Relaxed structures: Fm-3m HfN(100) on F-43m BN(100)

5 cells of HfN(100) on 8 of BN(100), with [031] along [001]; the film is strained by +1.2% and +1.2% in the plane and −0.1% along its normal. The learned potential PET-MAD placed the film on the substrate, for up to three pairs of terminations. DFT then relaxed up to 6 Å on each side of the interface, with the rest of the substrate held and the rest of the film rigid, and the same atoms of each slab alone.

The interface (64 B, 30 Hf and 94 N atoms), relaxed in r2SCAN+rVV10:
188
Lattice="5.1061 5.1061 0 -5.1061 5.1061 0 0 0 40.96" pbc="T T F"
N -0.002 3.834 6.591
N -2.555 6.387 6.591
N 2.551 6.387 6.591
N -0.002 8.94 6.591
B -0.996 3.83 7.545
B 0.99 3.831 7.545
B -3.549 6.383 7.545
B -1.563 6.384 7.545
B 1.557 6.383 7.545
B 3.543 6.384 7.545
B -0.996 8.936 7.545
B 0.99 8.937 7.545
N -1.277 2.553 8.37
N 1.275 2.553 8.37
N -3.83 5.106 8.37
N -1.278 5.106 8.37
N 1.276 5.106 8.37
N 3.828 5.106 8.37
N -1.277 7.659 8.37
N 1.275 7.659 8.37
B 0 0.021 9.294
B 0 2.533 9.294
B -2.553 2.574 9.294
B 2.553 2.574 9.294
B -2.553 5.086 9.294
B 0 5.127 9.294
B 2.553 5.086 9.294
B 0 7.639 9.294
N -0.001 1.276 10.184
N -2.554 3.829 10.184
N -0.001 3.83 10.175
N 2.553 3.829 10.184
N -2.554 6.383 10.175
N -0.001 6.383 10.184
N 2.553 6.383 10.175
N -0.001 8.936 10.175
B -1.276 1.276 11.084
B 1.276 1.276 11.084
B -3.83 3.83 11.084
B -1.277 3.83 11.084
B 1.277 3.83 11.084
B 3.83 3.83 11.084
B -1.276 6.383 11.084
B 1.276 6.383 11.084
N -1.277 2.553 11.987
N 1.277 2.553 11.987
N -3.83 5.106 11.987
N -1.277 5.106 11.987
N 1.277 5.106 11.987
N 3.83 5.106 11.987
N -1.276 7.659 11.987
N 1.276 7.659 11.987
B 0 0 12.889
B -2.553 2.553 12.889
B 0 2.553 12.889
B 2.553 2.553 12.889
B -2.553 5.106 12.889
B 0 5.106 12.889
B 2.553 5.106 12.889
B 0 7.659 12.889
N 0 1.276 13.792
N -2.553 3.83 13.792
N 0 3.83 13.792
N 2.553 3.83 13.792
N -2.553 6.383 13.792
N 0 6.383 13.792
N 2.553 6.383 13.792
N 0 8.936 13.792
B -1.276 1.276 14.695
B 1.276 1.276 14.695
B -3.83 3.83 14.695
B -1.277 3.83 14.695
B 1.277 3.83 14.695
B 3.83 3.83 14.695
B -1.276 6.383 14.695
B 1.276 6.383 14.695
N -1.277 2.553 15.597
N 1.277 2.553 15.597
N -3.83 5.106 15.597
N -1.277 5.106 15.597
N 1.277 5.106 15.597
N 3.83 5.106 15.597
N -1.276 7.659 15.597
N 1.276 7.659 15.597
B 0 0 16.5
B -2.553 2.553 16.5
B 0 2.553 16.5
B 2.553 2.553 16.5
B -2.553 5.106 16.5
B 0 5.106 16.5
B 2.553 5.106 16.5
B 0 7.659 16.5
N 0.001 1.275 17.41
N -2.525 3.819 17.401
N 0.002 3.826 17.411
N 2.518 3.827 17.394
N -2.553 6.386 17.401
N -0.001 6.399 17.406
N 2.551 6.387 17.407
N 0.002 8.931 17.381
B -3.802 3.81 18.273
B -1.235 3.811 18.326
B 1.237 3.838 18.332
B 3.797 3.837 18.255
B 3.822 6.347 18.313
B -3.815 6.352 18.305
B -1.291 6.43 18.299
B 1.283 6.428 18.313
N -3.798 5.064 19.161
N -1.259 5.142 19.223
N 1.238 5.142 19.229
N 3.798 5.059 19.156
N -1.307 7.715 19.186
N 1.305 7.695 19.209
N -1.246 2.524 19.28
N 1.265 2.511 19.289
B -2.531 4.891 19.996
B -0.009 5.51 20.019
B -0.015 9.969 20.039
B -0.001 2.097 20.077
B 2.558 2.829 20.069
B 2.525 5.079 20.101
B -0.003 7.859 20.097
B -2.538 2.624 20.191
N -0.041 6.566 20.95
N -0.037 0.944 20.984
N 2.466 3.894 21.055
N -2.486 3.959 21.065
Hf 3.116 5.86 22.432
Hf -4.114 4.884 22.562
Hf 1.955 2.967 22.928
Hf -1.226 3.847 22.988
Hf -0.014 6.907 22.963
N -2.196 5.947 23.132
N -0.115 1.966 23.194
N 0.881 4.899 23.157
N 1.957 7.81 23.189
N -0.951 9.045 23.158
N 1.956 2.885 25.21
N -1.129 3.899 25.233
N -4.164 4.917 25.24
Hf -0.106 1.835 25.292
Hf 0.948 4.904 25.305
Hf -2.178 5.946 25.281
N 2.975 5.923 25.301
N -0.098 6.939 25.264
Hf 1.949 7.948 25.323
Hf -1.074 9.042 25.282
Hf 1.961 2.872 27.532
Hf -1.127 3.887 27.531
Hf -0.089 6.961 27.542
N -0.095 1.85 27.602
Hf -4.179 4.913 27.559
N 0.934 4.919 27.599
N -2.132 5.929 27.585
Hf 2.988 5.926 27.567
N 1.951 7.965 27.607
N -1.108 9 27.589
Hf -0.089 1.848 29.83
N 1.954 2.869 29.83
N -1.11 3.891 29.83
N -4.174 4.912 29.83
Hf 0.932 4.912 29.83
Hf -2.131 5.933 29.83
N 2.975 5.933 29.83
N -0.089 6.954 29.83
Hf 1.954 7.975 29.83
Hf -1.11 8.997 29.83
N -0.086 1.847 32.099
Hf 1.955 2.869 32.074
Hf -1.109 3.89 32.074
Hf -4.173 4.911 32.074
N 0.935 4.91 32.099
N -2.129 5.932 32.099
Hf 2.976 5.933 32.074
Hf -0.088 6.954 32.074
N 1.956 7.974 32.099
N -1.108 8.995 32.099
Hf -0.086 1.847 34.225
Hf 0.935 4.911 34.225
Hf -2.128 5.932 34.225
Hf 1.956 7.975 34.225
Hf -1.107 8.996 34.225
N 1.957 2.868 34.414
N -1.106 3.889 34.414
N -4.17 4.91 34.414
N 2.979 5.931 34.414
N -0.085 6.953 34.414

The strained slab of Fm-3m HfN(100) alone (30 Hf and 30 N atoms), relaxed in r2SCAN+rVV10:
60
Lattice="5.1061 5.1061 0 -5.1061 5.1061 0 0 0 25.6" pbc="T T F"
N -0.167 1.93 7.141
N 3.918 3.973 7.141
N 0.855 4.994 7.141
N -2.209 6.015 7.141
N 1.876 8.058 7.141
Hf 1.876 2.952 7.286
Hf -1.188 3.973 7.286
Hf -4.252 4.994 7.286
Hf 2.897 6.015 7.286
Hf -0.167 7.037 7.286
N 1.876 2.952 9.373
N -1.188 3.974 9.373
N -4.252 4.995 9.373
N 2.897 6.016 9.373
N -0.167 7.037 9.373
Hf -0.167 1.931 9.483
Hf 3.918 3.974 9.483
Hf 0.854 4.995 9.483
Hf -2.209 6.016 9.483
Hf 1.876 8.059 9.483
Hf 1.876 2.953 11.64
Hf -1.188 3.974 11.64
Hf -4.252 4.996 11.64
Hf 2.897 6.017 11.64
Hf -0.167 7.038 11.64
N -0.167 1.932 11.732
N 3.918 3.975 11.732
N 0.854 4.996 11.732
N -2.209 6.017 11.732
N 1.876 8.059 11.732
Hf -0.167 1.932 13.919
N 1.876 2.954 13.919
N -1.188 3.975 13.919
Hf 3.918 3.975 13.919
N -4.252 4.996 13.919
Hf 0.854 4.996 13.919
Hf -2.209 6.017 13.919
N 2.897 6.017 13.919
N -0.167 7.038 13.919
Hf 1.876 8.06 13.919
N -0.164 1.931 16.188
Hf 1.877 2.953 16.163
Hf -1.187 3.974 16.163
N 3.921 3.974 16.188
Hf -4.25 4.996 16.163
N 0.857 4.995 16.188
N -2.207 6.016 16.188
Hf 2.898 6.017 16.163
Hf -0.166 7.038 16.163
N 1.878 8.058 16.188
Hf -0.164 1.932 18.314
Hf 3.921 3.974 18.314
Hf 0.857 4.995 18.314
Hf -2.206 6.017 18.314
Hf 1.879 8.059 18.314
N 1.88 2.952 18.503
N -1.184 3.973 18.503
N -4.248 4.995 18.503
N 2.901 6.016 18.503
N -0.163 7.037 18.503
